Computed properties of Ca4As2HI (R-3m)

This crystal was derived from Sr4N2HCl (R-3m; itself a constructed crystal) by replacing Sr by Ca, then replacing Cl by I, then replacing N by As.

We optimised the atoms and lattice with plane-wave r2SCAN in our DFT code, keeping the symmetry. We then ran the hybrid HSE06 (our DFT code) on the result. For comparison we relaxed it with PBEsol (our DFT code).

Computing times, on virtual CPUs of a shared AMD EPYC server
Method | k-points | One run
r2SCAN (our DFT code) | 8×8×8 | 72 s on 1 CPU
PBEsol (our DFT code) | 8×8×8 | 46 s on 1 CPU
r2SCAN+SOC (our DFT code) | 8×8×8 | 83 s on 2 CPUs
MS-B86bl (VASP) | 8×8×8 | not given
HSE06 (our DFT code) | 4×4×4 | 47 s on 2 CPUs
HISS (our DFT code) | 4×4×4 | 48 s on 2 CPUs
One run is the wall time to compute the 8-atom cell from scratch, at fixed geometry with those k-points, plus any analysis of its bands, orbitals and charges, which differs between methods.

A machine-learned potential finds that this structure, once disturbed, distorts and gains at least 21 meV per atom. Spin-orbit coupling is left out of the properties listed below, though the crystal holds I. The formation energy's elemental references include the I2 molecule.

data_Ca4As2HI
_symmetry_space_group_name_H-M 'R-3m'
_symmetry_Int_Tables_number 166
_cell_length_a 4.348
_cell_length_b 4.348
_cell_length_c 39.085
_cell_angle_alpha 90
_cell_angle_beta 90
_cell_angle_gamma 120
loop_
_atom_site_label
_atom_site_fract_x
_atom_site_fract_y
_atom_site_fract_z
H1 0 0 0
As1 0 0 0.2625
I1 0 0 0.5
Ca1 0 0 0.1079
Ca2 0 0 0.3676

Property | Method and value
Band gap (eV) | r2SCAN gives 1.88, HSE06 gives 2.21, PBEsol gives 1.32
Formation energy (eV/atom) | r2SCAN gives −1.333, PBEsol gives −1.162
Volume per atom (Å³) | r2SCAN gives 26.66, PBEsol gives 25.51
Mean static permittivity | r2SCAN gives 38.0, PBEsol gives 23.3

In r2SCAN the gap is indirect; the conduction edge is mainly Ca d.

At 0 K, r2SCAN finds no imaginary vibration at the zone centre, though the machine-learned potential PET-OMat-S finds it unstable, with imaginary vibration in a supercell of 32 atoms (down to 113i cm⁻¹).